Relaxed point defects in BaSrFe2O6 (P4/mmm)

Each is one defect in a periodic cell, named by the atoms that it adds and removes. Nearby atoms may have rearranged, and its site needn't be the most stable one. Unless it was free, the lattice is the bulk crystal's, which may come from another functional.

One O vacancy (Ba8Fe16O47Sr8, net moment 64.9 μB), relaxed in r2SCAN:
79
Lattice="0 -7.7726 7.7603 -7.7726 0 7.7603 -15.5451 -15.5451 15.5207" pbc="T T T"
Fe -1.943 -1.943 1.973
Sr -3.824 -3.824 3.88
O -1.943 -1.943 3.88
O -1.943 -3.865 5.754
O -3.865 -1.943 5.754
Fe -5.829 -5.829 5.9
O -5.829 -5.829 7.824
O -1.943 -5.829 7.76
O -5.829 -1.943 7.76
Fe -9.716 -9.716 9.733
Fe -5.829 -9.7 9.745
Fe -9.7 -5.829 9.745
O -7.794 -9.715 9.766
O -3.865 -9.715 9.766
O -9.715 -7.794 9.766
O -5.829 -7.735 9.774
O -7.735 -5.829 9.774
Fe -5.829 -5.829 9.763
O -9.715 -3.865 9.766
Sr -7.834 -11.597 11.641
O -9.716 -9.716 11.641
O -5.829 -9.701 11.641
Sr -11.597 -7.834 11.641
Sr -7.772 -7.772 11.641
Sr -3.887 -7.772 11.641
O -9.701 -5.829 11.641
O -5.829 -5.829 11.641
Sr -7.772 -3.887 11.641
O -5.829 -11.759 13.409
O -11.759 -5.829 13.409
O -9.716 -11.638 13.515
O -11.638 -9.716 13.515
Fe -9.716 -9.716 13.548
O -7.794 -9.715 13.515
Fe -5.829 -9.7 13.536
O -9.715 -7.794 13.515
O -5.829 -7.735 13.507
Fe -9.7 -5.829 13.536
O -7.735 -5.829 13.507
O -13.602 -13.602 15.457
O -9.716 -13.602 15.521
Ba -11.654 -11.654 15.522
Ba -7.778 -11.654 15.519
O -13.602 -9.716 15.521
O -9.716 -9.716 15.521
Ba -11.654 -7.778 15.519
Ba -7.778 -7.778 15.522
Fe -13.602 -13.602 17.381
O -15.566 -17.489 17.527
Fe -13.602 -17.505 17.505
O -11.638 -17.489 17.527
O -17.489 -15.566 17.527
Fe -17.505 -13.602 17.505
O -17.489 -11.638 17.527
O -13.602 -15.445 17.633
O -15.445 -13.602 17.633
O -11.759 -13.602 17.633
O -13.602 -11.759 17.633
O -13.602 -17.503 19.401
Sr -15.607 -15.607 19.401
O -17.503 -13.602 19.401
O -13.602 -15.445 21.169
O -15.445 -13.602 21.169
O -13.602 -19.469 21.267
Fe -17.488 -17.488 21.308
O -15.566 -17.489 21.275
Fe -13.602 -17.505 21.296
O -17.489 -15.566 21.275
O -19.469 -13.602 21.267
Fe -17.505 -13.602 21.296
Ba -19.426 -19.426 23.279
Ba -15.55 -19.426 23.283
O -17.488 -17.488 23.281
Ba -19.426 -15.55 23.283
Ba -15.55 -15.55 23.279
O -19.469 -21.375 25.295
O -21.375 -19.469 25.295
Sr -19.432 -19.432 27.161
Fe -21.375 -21.375 29.039
